Relaxed structures from a DFT study of these cases:
- tetrakis(dimethylamido)hafnium adsorbed on a full inhibitor layer of benzotriazole (bound by benzotriazole → C6H5N3*; 2.0 per nm²) on bare W(110)
- the reaction [C6H4N3]H* + Hf(NMe2)4 → [C6H4N3]Hf(NMe2)3* + HNMe2 (Hf(NMe2)4 = tetrakis(dimethylamido)hafnium) at a full inhibitor layer of benzotriazole (bound by benzotriazole → C6H5N3*; 2.0 per nm²) on bare W(110)
- the reaction Hf(NMe2)4 → C8H23HfN4* + H* (by C-H scission; Hf(NMe2)4 = tetrakis(dimethylamido)hafnium) at a full inhibitor layer of benzotriazole (bound by benzotriazole → C6H5N3*; 2.0 per nm²) on bare W(110)
- the reaction Hf(NMe2)4 → Hf(NMe2)3* + NMe2* (Hf(NMe2)4 = tetrakis(dimethylamido)hafnium) at a full inhibitor layer of benzotriazole (bound by benzotriazole → C6H5N3*; 2.0 per nm²) on bare W(110)
- tetrakis(dimethylamido)hafnium adsorbed on a full inhibitor layer of benzotriazole (bound by benzotriazole → C6H5N3*; 2.0 per nm²), less one molecule per cell, on bare W(110)
- the reaction Hf(NMe2)4 → C8H23HfN4* + H* (by C-H scission; Hf(NMe2)4 = tetrakis(dimethylamido)hafnium) at a full inhibitor layer of benzotriazole (bound by benzotriazole → C6H5N3*; 2.0 per nm²), less one molecule per cell, on bare W(110)

They can include metastable forms and reference structures, such as a clean host or a free molecule. Learned potentials proposed many of the starting structures, and made any amorphous part.

A slab (C26H39HfN13W84), relaxed in r2SCAN+rVV10 with the first 42 atoms held:
163
Lattice="12.9382 0 0 -5.9863 11.47 0 0 0 30" pbc="T T F"
W 3.862 0.273 6
W 11.586 0.819 6
W 6.373 1.365 6
W 1.159 1.912 6
W 8.883 2.458 6
W 3.669 3.004 6
W -1.545 3.55 6
W 6.179 4.096 6
W 0.965 4.643 6
W 8.69 5.189 6
W 3.476 5.735 6
W -1.738 6.281 6
W 5.986 6.827 6
W 0.772 7.374 6
W 8.497 7.92 6
W 3.283 8.466 6
W -1.931 9.012 6
W 5.793 9.558 6
W 0.579 10.104 6
W -4.635 10.651 6
W 3.09 11.197 6
W 0 0 8.235
W 7.724 0.546 8.235
W 2.51 1.092 8.235
W 10.235 1.639 8.235
W 5.021 2.185 8.235
W -0.193 2.731 8.235
W 7.531 3.277 8.235
W 2.317 3.823 8.235
W 10.042 4.37 8.235
W 4.828 4.916 8.235
W -0.386 5.462 8.235
W 7.338 6.008 8.235
W 2.124 6.554 8.235
W -3.09 7.101 8.235
W 4.635 7.647 8.235
W -0.579 8.193 8.235
W 7.145 8.739 8.235
W 1.931 9.285 8.235
W -3.283 9.832 8.235
W 4.441 10.378 8.235
W -0.772 10.924 8.235
W 3.67 2.988 10.436
W -1.738 6.309 10.443
W 3.85 0.276 10.483
W 11.593 0.803 10.489
W 6.346 1.374 10.457
W 1.166 1.919 10.486
W 8.892 2.445 10.468
W -1.542 3.53 10.479
W 6.173 4.094 10.472
W 0.983 4.645 10.487
W 8.702 5.188 10.466
W 3.485 5.725 10.467
W 5.98 6.838 10.467
W 0.763 7.366 10.496
W 8.523 7.907 10.459
W 3.271 8.473 10.489
W -1.925 9.009 10.488
W 5.762 9.554 10.461
W 0.565 10.088 10.484
W -4.638 10.651 10.456
W 3.115 11.201 10.457
W 7.711 0.482 12.504
W 7.157 8.809 12.498
W 0.04 0.035 12.641
W 2.531 1.119 12.604
W 10.039 4.44 12.609
W 4.818 4.839 12.613
W -0.479 5.366 12.614
W 5.082 2.165 12.745
W -0.196 2.691 12.687
W 7.565 3.267 12.693
W 2.345 3.837 12.695
W 7.302 6.014 12.694
W 2.152 6.541 12.722
W -3.172 7.154 12.742
W -0.588 8.128 12.737
W 1.908 9.299 12.678
W 10.268 1.613 12.813
W 4.617 7.638 12.778
W -3.27 9.857 12.752
W 4.422 10.367 12.813
W -0.812 10.915 12.766
N 9.382 3.05 13.939
N 1.209 7.861 13.939
N 5.499 6.224 13.95
N 9.604 0.335 14.44
N 1.845 5.182 14.353
N 5.255 8.958 14.403
C 7.56 9.943 14.503
C 6.68 8.782 14.64
C 1.295 10.872 14.573
C 8.176 0.544 14.652
C 7.54 1.841 14.694
H 0.289 3.144 14.676
N 8.191 3.08 14.698
C 0.461 5.305 14.709
N 6.699 6.237 14.7
C 7.33 7.49 14.699
C -0.321 4.092 14.81
H 7.066 10.916 14.761
C 5.259 0.824 14.921
C 6.08 1.997 14.872
C 8.794 7.36 14.884
N 0.234 7.812 14.904
C -3.352 8.556 14.929
C -3.943 9.874 14.865
H 1.776 9.929 14.883
C -0.152 10.964 14.872
H 2.474 5.275 15.159
H 10.141 0.432 15.302
C -0.132 6.52 15.254
H 4.712 8.859 15.26
H 4.292 0.929 15.393
H -2.367 8.493 15.368
H 5.794 2.858 15.468
H 9.11 6.506 15.475
H -0.578 10.18 15.489
H -3.536 10.647 15.507
C -1.383 4.018 15.742
H 2.236 1.499 15.753
H 11.041 3.078 15.888
H 3.253 7.258 16.072
H 1.879 3.151 16.24
C -1.15 6.374 16.214
H 4.89 6.661 16.383
C -1.732 5.142 16.475
C 2.095 2.155 16.632
H -1.475 7.26 16.744
C 3.909 6.808 16.838
H 7.718 4.969 16.963
H 1.196 1.79 17.158
H 7.888 2.503 17.203
H -2.514 5.067 17.223
N 3.374 5.55 17.312
H 1.349 6.185 17.251
H 3.79 0.139 17.414
N 3.249 2.195 17.495
H 4.002 7.547 17.653
H 6.512 1.617 17.875
N 6.295 3.708 17.88
C 7.095 4.918 17.865
C 2.074 5.746 17.946
H 6.457 5.811 17.862
C 7.117 2.522 17.984
C 3.507 0.923 18.135
Hf 4.287 3.86 18.058
H 1.649 4.792 18.28
H 2.623 0.56 18.681
H 7.746 4.981 18.752
H 2.137 6.408 18.823
H 4.324 1.012 18.859
H 7.629 2.476 18.958
H 2.057 3.12 19.988
N 4.021 3.865 20.081
H 5.951 4.536 20.565
C 2.779 3.487 20.722
C 5.014 4.265 21.056
H 2.316 4.329 21.259
H 2.937 2.683 21.457
H 4.68 5.131 21.648
H 5.231 3.454 21.768

A slab (C26H39HfN13W84), relaxed in r2SCAN+rVV10 with the first 42 atoms held:
163
Lattice="12.9382 0 0 -5.9863 11.47 0 0 0 30" pbc="T T F"
W 3.862 0.273 6
W 11.586 0.819 6
W 6.373 1.365 6
W 1.159 1.912 6
W 8.883 2.458 6
W 3.669 3.004 6
W -1.545 3.55 6
W 6.179 4.096 6
W 0.965 4.643 6
W 8.69 5.189 6
W 3.476 5.735 6
W -1.738 6.281 6
W 5.986 6.827 6
W 0.772 7.374 6
W 8.497 7.92 6
W 3.283 8.466 6
W -1.931 9.012 6
W 5.793 9.558 6
W 0.579 10.104 6
W -4.635 10.651 6
W 3.09 11.197 6
W 0 0 8.235
W 7.724 0.546 8.235
W 2.51 1.092 8.235
W 10.235 1.639 8.235
W 5.021 2.185 8.235
W -0.193 2.731 8.235
W 7.531 3.277 8.235
W 2.317 3.823 8.235
W 10.042 4.37 8.235
W 4.828 4.916 8.235
W -0.386 5.462 8.235
W 7.338 6.008 8.235
W 2.124 6.554 8.235
W -3.09 7.101 8.235
W 4.635 7.647 8.235
W -0.579 8.193 8.235
W 7.145 8.739 8.235
W 1.931 9.285 8.235
W -3.283 9.832 8.235
W 4.441 10.378 8.235
W -0.772 10.924 8.235
W 3.67 2.989 10.437
W -1.738 6.308 10.443
W 3.85 0.277 10.481
W 11.592 0.802 10.493
W 6.346 1.375 10.455
W 1.166 1.919 10.489
W 8.893 2.445 10.469
W -1.541 3.529 10.482
W 6.173 4.094 10.473
W 0.984 4.644 10.49
W 8.702 5.187 10.467
W 3.486 5.724 10.467
W 5.98 6.838 10.467
W 0.763 7.366 10.495
W 8.523 7.907 10.457
W 3.271 8.473 10.488
W -1.925 9.008 10.486
W 5.761 9.554 10.462
W 0.565 10.088 10.481
W -4.639 10.651 10.455
W 3.116 11.201 10.457
W 7.707 0.487 12.5
W 7.161 8.808 12.495
W 0.037 0.033 12.643
W 2.53 1.116 12.603
W 10.037 4.438 12.612
W 4.82 4.84 12.616
W -0.481 5.364 12.615
W 5.081 2.166 12.741
W -0.196 2.689 12.694
W 7.565 3.268 12.694
W 2.346 3.837 12.7
W 7.301 6.013 12.698
W 2.153 6.545 12.719
W -3.17 7.153 12.738
W -0.588 8.129 12.733
W 1.907 9.302 12.674
W -3.27 9.855 12.747
W 10.263 1.609 12.819
W 4.623 7.634 12.772
W 4.416 10.362 12.824
W -0.811 10.917 12.763
N 9.375 3.046 13.944
N 1.21 7.865 13.933
N 5.496 6.225 13.961
N 1.841 5.193 14.347
N 9.588 0.329 14.443
N 5.264 8.942 14.402
C 7.559 9.941 14.503
C 8.159 0.543 14.65
C 6.689 8.776 14.635
C 1.266 10.879 14.559
C 7.533 1.842 14.707
N 8.187 3.077 14.706
H 0.29 3.16 14.691
C 0.461 5.319 14.71
N 6.7 6.237 14.703
C 7.338 7.486 14.699
C -0.324 4.108 14.808
H 7.056 10.908 14.763
C 5.241 0.84 14.933
C 6.073 2.003 14.881
C 8.804 7.363 14.877
N 0.236 7.825 14.899
C -3.347 8.563 14.923
C -3.942 9.879 14.859
H 1.735 9.929 14.86
C -0.179 10.976 14.872
H 2.46 5.291 15.164
H 4.744 8.7 15.247
H 10.121 0.415 15.308
C -0.121 6.536 15.264
H 4.266 0.941 15.397
H 5.79 2.893 15.432
H -2.36 8.5 15.36
H 9.134 6.509 15.457
H -0.6 10.193 15.493
H -3.537 10.657 15.497
C -1.394 4.043 15.735
H 11.024 3.107 15.879
H 2.304 3.084 16.055
C -1.133 6.393 16.229
H 3.185 9.294 16.229
H 4.042 3.161 16.318
C -1.728 5.163 16.478
H 2.354 7.755 16.477
H 8.091 4.842 16.737
C 3.078 3.329 16.798
H -1.453 7.278 16.764
C 3.044 8.464 16.942
H -2.502 5.089 17.232
H 5.571 9.523 17.151
H 0.848 4.66 17.254
N 2.967 4.702 17.254
H 7.661 6.453 17.322
N 4.296 7.822 17.285
H 6.666 2.877 17.524
H 2.97 2.61 17.627
C 7.654 5.392 17.581
H 2.544 8.907 17.82
C 1.685 4.913 17.914
N 6.308 4.944 17.852
Hf 4.522 5.878 17.924
C 5.239 8.759 17.872
H 1.557 5.96 18.206
H 6.141 8.239 18.217
C 6.283 3.561 18.294
H 5.262 3.242 18.539
H 8.297 5.251 18.465
H 4.811 9.287 18.738
H 1.588 4.297 18.822
H 6.894 3.416 19.199
H 2.688 7.526 19.602
N 4.197 6.091 19.922
C 3.174 6.987 20.42
H 5.662 4.77 20.642
C 4.875 5.425 21.014
H 2.39 6.45 20.975
H 3.596 7.741 21.102
H 4.181 4.817 21.615
H 5.34 6.151 21.698

A slab (C26H39HfN13W84), relaxed in r2SCAN+rVV10 with the first 42 atoms held:
163
Lattice="12.9382 0 0 -5.9863 11.47 0 0 0 30" pbc="T T F"
W 3.862 0.273 6
W 11.586 0.819 6
W 6.373 1.365 6
W 1.159 1.912 6
W 8.883 2.458 6
W 3.669 3.004 6
W -1.545 3.55 6
W 6.179 4.096 6
W 0.965 4.643 6
W 8.69 5.189 6
W 3.476 5.735 6
W -1.738 6.281 6
W 5.986 6.827 6
W 0.772 7.374 6
W 8.497 7.92 6
W 3.283 8.466 6
W -1.931 9.012 6
W 5.793 9.558 6
W 0.579 10.104 6
W -4.635 10.651 6
W 3.09 11.197 6
W 0 0 8.235
W 7.724 0.546 8.235
W 2.51 1.092 8.235
W 10.235 1.639 8.235
W 5.021 2.185 8.235
W -0.193 2.731 8.235
W 7.531 3.277 8.235
W 2.317 3.823 8.235
W 10.042 4.37 8.235
W 4.828 4.916 8.235
W -0.386 5.462 8.235
W 7.338 6.008 8.235
W 2.124 6.554 8.235
W -3.09 7.101 8.235
W 4.635 7.647 8.235
W -0.579 8.193 8.235
W 7.145 8.739 8.235
W 1.931 9.285 8.235
W -3.283 9.832 8.235
W 4.441 10.378 8.235
W -0.772 10.924 8.235
W 3.674 2.985 10.449
W -1.741 6.309 10.445
W 3.851 0.275 10.483
W 11.592 0.802 10.48
W 6.348 1.379 10.468
W 1.17 1.92 10.492
W 8.89 2.446 10.471
W -1.541 3.531 10.478
W 6.175 4.095 10.475
W 0.983 4.649 10.483
W 8.702 5.19 10.469
W 3.486 5.727 10.466
W 5.98 6.837 10.472
W 0.761 7.363 10.491
W 8.52 7.906 10.459
W 3.27 8.471 10.486
W -1.925 9.008 10.482
W 5.762 9.554 10.458
W 0.565 10.092 10.484
W -4.635 10.651 10.451
W 3.114 11.202 10.453
W 7.724 0.476 12.51
W 7.16 8.81 12.495
W 0.038 0.044 12.63
W 2.502 1.125 12.649
W 10.035 4.441 12.619
W 4.828 4.856 12.619
W -0.48 5.354 12.61
W -0.222 2.688 12.671
W 7.578 3.272 12.705
W 2.358 3.844 12.713
W 7.299 6.014 12.705
W 2.137 6.545 12.715
W -3.174 7.156 12.742
W -0.596 8.133 12.728
W 1.908 9.304 12.67
W -3.267 9.875 12.741
W 10.269 1.612 12.81
W 5.131 2.154 12.762
W 4.613 7.641 12.783
W 4.427 10.367 12.799
W -0.81 10.908 12.758
H 2.779 2.429 13.944
N 1.184 7.863 13.926
N 9.389 3.04 13.951
N 5.496 6.246 13.971
N 1.807 5.215 14.346
N 9.641 0.317 14.441
N 5.277 8.979 14.386
C 7.578 9.96 14.488
C 6.699 8.802 14.633
C 1.342 10.839 14.557
C 8.215 0.518 14.66
C 7.572 1.804 14.707
N 8.201 3.053 14.718
H 0.245 3.167 14.693
C 0.427 5.33 14.716
N 6.699 6.257 14.723
C 7.345 7.507 14.687
H 7.081 10.935 14.738
C -0.351 4.116 14.817
C 5.291 0.755 14.904
C 6.107 1.944 14.864
C 8.808 7.376 14.88
N 0.233 7.826 14.921
C -3.335 8.576 14.913
C -3.926 9.898 14.856
H 1.839 9.903 14.856
C -0.107 10.906 14.862
H 2.433 5.4 15.125
H 4.737 8.943 15.246
H 10.188 0.429 15.295
C -0.126 6.542 15.3
H 4.321 0.837 15.384
H 3.999 3.268 15.413
H -2.349 8.509 15.351
H 5.847 2.752 15.542
H 9.123 6.529 15.482
H -0.52 10.115 15.478
H -3.527 10.667 15.51
C -1.409 4.05 15.764
H 11.002 3.117 15.905
H 5.173 4.65 15.895
C 4.246 4.104 16.059
H 2.229 8.128 16.143
H 2.037 3.03 16.316
C -1.119 6.398 16.281
H 3.876 7.552 16.405
C -1.726 5.165 16.518
H -1.459 7.286 16.8
C 3.059 8.145 16.857
N 3.406 4.499 16.98
H 3.421 9.181 16.951
C 2.177 3.718 17.153
H 1.311 4.382 17.205
H 7.183 7.691 17.162
H -2.508 5.093 17.266
H 7.208 5.216 17.356
H 5.863 8.594 17.928
H 0.664 8.215 18.036
H 2.232 3.146 18.083
N 2.667 7.588 18.146
C 6.551 7.755 18.055
C 6.682 5.355 18.311
N 5.817 6.527 18.271
Hf 3.888 6.036 18.445
H 6.094 4.441 18.491
C 1.525 8.263 18.715
H 7.202 7.979 18.911
H 1.743 9.324 18.899
H 7.422 5.423 19.12
H 1.498 5.279 19.688
H 1.247 7.805 19.666
N 3.537 5.175 20.229
C 2.131 4.955 20.524
H 1.913 3.894 20.704
H 5.444 4.946 21.06
C 4.399 4.76 21.313
H 1.809 5.519 21.411
H 4.284 3.689 21.529
H 4.171 5.307 22.238

A slab (C26H39HfN13W84), relaxed in r2SCAN+rVV10 with the first 42 atoms held:
163
Lattice="12.9382 0 0 -5.9863 11.47 0 0 0 30" pbc="T T F"
W 3.862 0.273 6
W 11.586 0.819 6
W 6.373 1.365 6
W 1.159 1.912 6
W 8.883 2.458 6
W 3.669 3.004 6
W -1.545 3.55 6
W 6.179 4.096 6
W 0.965 4.643 6
W 8.69 5.189 6
W 3.476 5.735 6
W -1.738 6.281 6
W 5.986 6.827 6
W 0.772 7.374 6
W 8.497 7.92 6
W 3.283 8.466 6
W -1.931 9.012 6
W 5.793 9.558 6
W 0.579 10.104 6
W -4.635 10.651 6
W 3.09 11.197 6
W 0 0 8.235
W 7.724 0.546 8.235
W 2.51 1.092 8.235
W 10.235 1.639 8.235
W 5.021 2.185 8.235
W -0.193 2.731 8.235
W 7.531 3.277 8.235
W 2.317 3.823 8.235
W 10.042 4.37 8.235
W 4.828 4.916 8.235
W -0.386 5.462 8.235
W 7.338 6.008 8.235
W 2.124 6.554 8.235
W -3.09 7.101 8.235
W 4.635 7.647 8.235
W -0.579 8.193 8.235
W 7.145 8.739 8.235
W 1.931 9.285 8.235
W -3.283 9.832 8.235
W 4.441 10.378 8.235
W -0.772 10.924 8.235
W 3.674 2.985 10.442
W -1.744 6.303 10.449
W -4.635 10.649 10.447
W 3.851 0.276 10.486
W 11.593 0.81 10.482
W 6.348 1.379 10.469
W 1.168 1.919 10.487
W 8.889 2.449 10.473
W -1.543 3.533 10.485
W 6.173 4.09 10.482
W 0.983 4.646 10.486
W 8.694 5.191 10.487
W 3.491 5.731 10.458
W 5.988 6.835 10.479
W 0.76 7.362 10.488
W 8.52 7.903 10.463
W 3.272 8.477 10.473
W -1.924 9.002 10.48
W 5.767 9.557 10.457
W 0.567 10.093 10.481
W 3.115 11.206 10.45
W 7.723 0.48 12.509
W 7.167 8.811 12.497
W 0.047 0.05 12.625
W 2.524 1.115 12.628
W 10.03 4.443 12.636
W 4.831 4.867 12.611
W -0.48 5.353 12.623
W -0.202 2.692 12.693
W 7.568 3.273 12.71
W 2.353 3.851 12.689
W 7.29 6.018 12.747
W 2.144 6.551 12.693
W -0.589 8.124 12.722
W 1.916 9.303 12.661
W -3.261 9.86 12.745
W -0.807 10.886 12.746
W 10.271 1.623 12.812
W 5.114 2.138 12.802
W -3.175 7.155 12.75
W 4.616 7.67 12.754
W 4.43 10.385 12.788
H 3.287 2.415 13.757
N 5.469 6.306 13.939
N 1.204 7.86 13.916
N 9.369 3.038 13.964
N 1.853 5.211 14.322
N 5.291 9.018 14.347
N 9.655 0.317 14.435
C 7.599 9.994 14.467
C 1.377 10.799 14.534
C 6.706 8.854 14.632
C 8.228 0.493 14.657
C 7.559 1.764 14.702
N 8.169 3.021 14.718
H 0.322 3.166 14.694
C 0.481 5.326 14.715
C 7.32 7.552 14.714
H 7.115 10.98 14.711
C -0.288 4.109 14.837
N 6.589 6.329 14.836
C -3.906 9.912 14.849
H 1.893 9.87 14.829
C 5.306 0.654 14.915
C 6.086 1.868 14.874
C 8.779 7.388 14.884
N 0.298 7.818 14.941
C -3.336 8.573 14.896
C -0.068 10.83 14.852
H 2.501 5.414 15.077
H 4.772 8.867 15.214
H 10.201 0.427 15.29
H 5.437 4.328 15.266
C -0.052 6.536 15.32
H 4.334 0.714 15.392
H -2.358 8.484 15.352
H -0.462 10.012 15.443
H 9.093 6.552 15.496
H -3.509 10.665 15.523
H 5.816 2.61 15.623
H 3.877 3.351 15.61
C -1.308 4.038 15.822
C 4.491 4.232 15.784
H 11.107 3.104 15.978
C -1.004 6.386 16.338
H 3.371 9.76 16.405
H 8.626 4.853 16.48
C -1.581 5.147 16.603
N 4.142 5.144 16.646
H 2.874 8.1 16.74
H 2.263 4.196 16.886
H -1.304 7.27 16.889
H 5.68 10.466 16.896
H 7.038 4.356 16.965
C 3.495 8.924 17.109
N 4.888 8.531 17.218
C 7.92 4.911 17.315
Hf 5.63 6.636 17.308
C 2.898 4.93 17.39
H -2.297 5.063 17.411
H 2.341 5.864 17.487
C 5.726 9.642 17.626
N 7.563 6.258 17.703
H 6.776 9.339 17.686
H -3.497 7.228 17.807
H 3.081 9.264 18.07
H 8.334 4.344 18.165
H 3.132 4.578 18.396
C 8.579 6.965 18.436
H 5.425 10.042 18.605
H 8.177 7.895 18.848
N 5.06 6.292 19.248
H 8.954 6.367 19.281
H 3.4 7.587 19.287
H 6.592 4.908 19.65
C 3.923 6.877 19.925
C 5.704 5.329 20.119
H 3.194 6.113 20.242
H 5.027 4.499 20.379
H 4.235 7.409 20.836
H 6.009 5.796 21.068

A slab (C26H39HfN13W84), relaxed in r2SCAN+rVV10 with the first 42 atoms held:
163
Lattice="12.9382 0 0 -5.9863 11.47 0 0 0 30" pbc="T T F"
W 3.862 0.273 6
W 11.586 0.819 6
W 6.373 1.365 6
W 1.159 1.912 6
W 8.883 2.458 6
W 3.669 3.004 6
W -1.545 3.55 6
W 6.179 4.096 6
W 0.965 4.643 6
W 8.69 5.189 6
W 3.476 5.735 6
W -1.738 6.281 6
W 5.986 6.827 6
W 0.772 7.374 6
W 8.497 7.92 6
W 3.283 8.466 6
W -1.931 9.012 6
W 5.793 9.558 6
W 0.579 10.104 6
W -4.635 10.651 6
W 3.09 11.197 6
W 0 0 8.235
W 7.724 0.546 8.235
W 2.51 1.092 8.235
W 10.235 1.639 8.235
W 5.021 2.185 8.235
W -0.193 2.731 8.235
W 7.531 3.277 8.235
W 2.317 3.823 8.235
W 10.042 4.37 8.235
W 4.828 4.916 8.235
W -0.386 5.462 8.235
W 7.338 6.008 8.235
W 2.124 6.554 8.235
W -3.09 7.101 8.235
W 4.635 7.647 8.235
W -0.579 8.193 8.235
W 7.145 8.739 8.235
W 1.931 9.285 8.235
W -3.283 9.832 8.235
W 4.441 10.378 8.235
W -0.772 10.924 8.235
W -1.748 6.315 10.443
W 3.122 11.198 10.449
W 3.847 0.277 10.492
W 11.594 0.798 10.467
W 6.351 1.373 10.458
W 1.177 1.929 10.502
W 8.889 2.443 10.469
W 3.658 2.973 10.468
W -1.546 3.539 10.47
W 6.169 4.091 10.468
W 0.981 4.651 10.488
W 8.7 5.187 10.461
W 3.473 5.713 10.476
W 5.978 6.837 10.463
W 0.762 7.365 10.49
W 8.515 7.912 10.465
W 3.276 8.468 10.481
W -1.925 9.016 10.484
W 5.77 9.552 10.46
W 0.57 10.091 10.474
W -4.623 10.66 10.47
W 7.736 0.472 12.501
W 7.147 8.806 12.523
W 0.042 0.054 12.606
W -0.256 2.714 12.615
W 10.036 4.439 12.614
W 4.801 4.819 12.608
W -0.492 5.389 12.607
W 5.137 2.143 12.724
W 7.578 3.261 12.703
W 7.295 6.009 12.659
W 2.133 6.545 12.719
W -3.166 7.158 12.73
W -0.583 8.143 12.718
W 1.928 9.308 12.657
W -3.259 9.88 12.745
W -0.792 10.903 12.743
W 2.534 1.162 12.773
W 10.275 1.613 12.797
W 2.308 3.821 12.802
W 4.617 7.626 12.771
W 4.442 10.356 12.802
N 9.402 3.036 13.942
N 5.502 6.201 13.94
N 1.207 7.898 13.92
N 9.665 0.33 14.426
N 1.767 5.272 14.367
N 5.268 8.938 14.407
C 7.59 9.956 14.448
C 8.242 0.524 14.65
C 7.357 7.46 14.614
C 1.386 10.835 14.561
C 7.591 1.806 14.705
N 2.381 2.292 14.676
N 8.219 3.055 14.708
H 0.075 3.283 14.695
C 0.387 5.417 14.734
N 6.703 6.211 14.68
C 6.688 8.78 14.684
H 7.088 10.909 14.73
C -3.298 8.535 14.845
C -0.061 10.909 14.844
C 5.329 0.749 14.889
C 6.131 1.944 14.869
C -0.438 4.247 14.851
C 8.816 7.335 14.889
N 0.274 7.905 14.92
C -3.909 9.877 14.862
H 1.884 9.909 14.884
H 0.495 1.369 15.063
H 4.104 3.465 15.07
H 2.394 5.408 15.159
H 10.21 0.442 15.279
H 4.352 0.8 15.343
C -0.123 6.647 15.318
H -2.313 8.458 15.288
H 4.722 8.824 15.26
H -0.483 10.116 15.448
H -3.466 10.669 15.448
H 5.856 2.772 15.51
H 9.137 6.466 15.452
C 1.368 1.743 15.601
C 3.3 2.965 15.606
C -1.515 4.228 15.773
H 10.859 3.316 15.913
H 1.799 0.917 16.185
H 2.745 3.717 16.182
H 3.719 2.274 16.35
H 1.033 2.496 16.328
C -1.102 6.546 16.317
C -1.77 5.347 16.544
H 5.973 11.049 16.546
H -1.36 7.436 16.879
Hf 7.902 8.791 16.924
H 4.39 10.324 16.888
H 6.992 5.966 16.964
H -2.153 9.659 17.118
H -2.532 5.305 17.312
C 5.4 10.491 17.295
H -2.302 11.378 17.514
H 8.341 5.108 17.69
N 6.059 9.252 17.651
C -2.575 10.361 17.843
C 7.626 5.926 17.854
N -4.008 10.197 17.981
N 8.288 7.196 18.103
H 5.284 11.149 18.17
H 4.285 8.295 18.294
H 6.998 5.64 18.712
C 5.293 8.544 18.658
H 1.661 0.671 18.755
H -2.059 10.187 18.799
H 5.794 7.621 18.944
C -4.514 11.086 19.007
H -5.586 10.949 19.141
H -3.087 6.371 19.268
C 9.075 7.149 19.317
H -3.377 8.107 19.498
H 5.164 9.159 19.562
H -4.023 10.896 19.973
H 8.444 6.914 20.188

A slab (C26H39HfN13W84), relaxed in r2SCAN+rVV10 with the first 42 atoms held:
163
Lattice="12.9382 0 0 -5.9863 11.47 0 0 0 30" pbc="T T F"
W 3.862 0.273 6
W 11.586 0.819 6
W 6.373 1.365 6
W 1.159 1.912 6
W 8.883 2.458 6
W 3.669 3.004 6
W -1.545 3.55 6
W 6.179 4.096 6
W 0.965 4.643 6
W 8.69 5.189 6
W 3.476 5.735 6
W -1.738 6.281 6
W 5.986 6.827 6
W 0.772 7.374 6
W 8.497 7.92 6
W 3.283 8.466 6
W -1.931 9.012 6
W 5.793 9.558 6
W 0.579 10.104 6
W -4.635 10.651 6
W 3.09 11.197 6
W 0 0 8.235
W 7.724 0.546 8.235
W 2.51 1.092 8.235
W 10.235 1.639 8.235
W 5.021 2.185 8.235
W -0.193 2.731 8.235
W 7.531 3.277 8.235
W 2.317 3.823 8.235
W 10.042 4.37 8.235
W 4.828 4.916 8.235
W -0.386 5.462 8.235
W 7.338 6.008 8.235
W 2.124 6.554 8.235
W -3.09 7.101 8.235
W 4.635 7.647 8.235
W -0.579 8.193 8.235
W 7.145 8.739 8.235
W 1.931 9.285 8.235
W -3.283 9.832 8.235
W 4.441 10.378 8.235
W -0.772 10.924 8.235
W -1.747 6.315 10.432
W 3.119 11.196 10.449
W 3.847 0.278 10.49
W 11.592 0.8 10.468
W 6.35 1.373 10.458
W 1.176 1.929 10.504
W 8.887 2.443 10.467
W 3.658 2.971 10.469
W -1.55 3.539 10.47
W 6.169 4.089 10.469
W 0.984 4.65 10.487
W 8.695 5.191 10.472
W 3.478 5.712 10.48
W 5.983 6.836 10.474
W 0.767 7.362 10.491
W 8.517 7.913 10.458
W 3.28 8.464 10.484
W -1.921 9.014 10.476
W 5.768 9.552 10.462
W 0.573 10.089 10.472
W -4.625 10.664 10.464
W 7.731 0.468 12.506
W 7.157 8.81 12.517
W 0.036 0.053 12.607
W -0.266 2.716 12.617
W 10.032 4.444 12.619
W 4.809 4.815 12.61
W -0.501 5.397 12.591
W 5.132 2.138 12.726
W 7.575 3.259 12.693
W 7.303 6.001 12.674
W 2.139 6.538 12.726
W -3.166 7.169 12.731
W -0.586 8.148 12.717
W 1.928 9.301 12.657
W -3.254 9.887 12.729
W -0.784 10.904 12.738
W 2.527 1.15 12.783
W 10.266 1.609 12.798
W 2.305 3.814 12.802
W 4.616 7.63 12.787
W 4.437 10.355 12.801
N 9.383 3.034 13.935
N 1.206 7.888 13.921
N 5.501 6.202 13.953
N 9.655 0.326 14.432
N 1.718 5.253 14.355
N 5.268 8.96 14.411
C 7.56 9.981 14.502
C 7.379 7.54 14.621
C 1.376 10.828 14.568
C 8.229 0.518 14.656
C 7.572 1.801 14.696
N 2.366 2.307 14.667
N 8.2 3.053 14.706
H 0.003 3.277 14.665
C 0.335 5.412 14.702
N 6.713 6.269 14.747
C 6.694 8.821 14.661
H 7.037 10.932 14.748
C -0.511 4.249 14.795
C 8.846 7.399 14.817
C -3.309 8.618 14.829
C -3.931 9.935 14.83
C -0.071 10.898 14.847
C 5.315 0.734 14.897
C 6.111 1.933 14.87
N 0.263 7.899 14.915
H 1.876 9.902 14.887
H 0.477 1.391 15.055
H 4.104 3.45 15.065
H 2.322 5.355 15.165
H 10.2 0.425 15.288
H 4.335 0.78 15.346
C -0.158 6.644 15.3
H -2.332 8.56 15.291
H 4.729 8.864 15.272
H -0.5 10.098 15.439
H 5.834 2.757 15.518
H 9.167 6.595 15.478
H -3.53 10.671 15.519
C 1.34 1.785 15.591
C 3.293 2.957 15.599
C -1.58 4.236 15.735
H 10.795 3.325 15.88
H 3.241 7.328 16.042
H 3.976 5.726 16.102
H 1.77 0.979 16.202
H 2.748 3.707 16.188
H 3.702 2.252 16.332
H 0.996 2.559 16.291
C -1.144 6.55 16.291
C -1.822 5.352 16.513
C 3.72 6.601 16.717
H -1.404 7.446 16.842
Hf 6.566 6.06 16.93
H 7.774 8.749 17.06
H 8.268 3.795 17.235
H -2.589 5.311 17.279
N 4.918 7.128 17.34
H 7.229 2.387 17.372
H 2.973 6.288 17.462
H 4.222 9.113 17.54
N 6.262 4.237 17.734
H -3.543 8.425 17.679
C 7.431 3.375 17.806
C 8.324 8.312 17.899
H 4.896 2.681 18.136
N 7.964 6.919 18.103
C 4.659 8.301 18.143
H 4.266 4.322 18.379
C 5.151 3.692 18.482
H 5.583 8.667 18.592
H 7.754 3.229 18.847
H 8.101 8.908 18.795
H 3.946 8.083 18.95
H -3.211 6.451 19.172
C 8.633 6.378 19.267
H 8.374 5.329 19.416
H 5.392 3.617 19.553
H 8.353 6.928 20.176
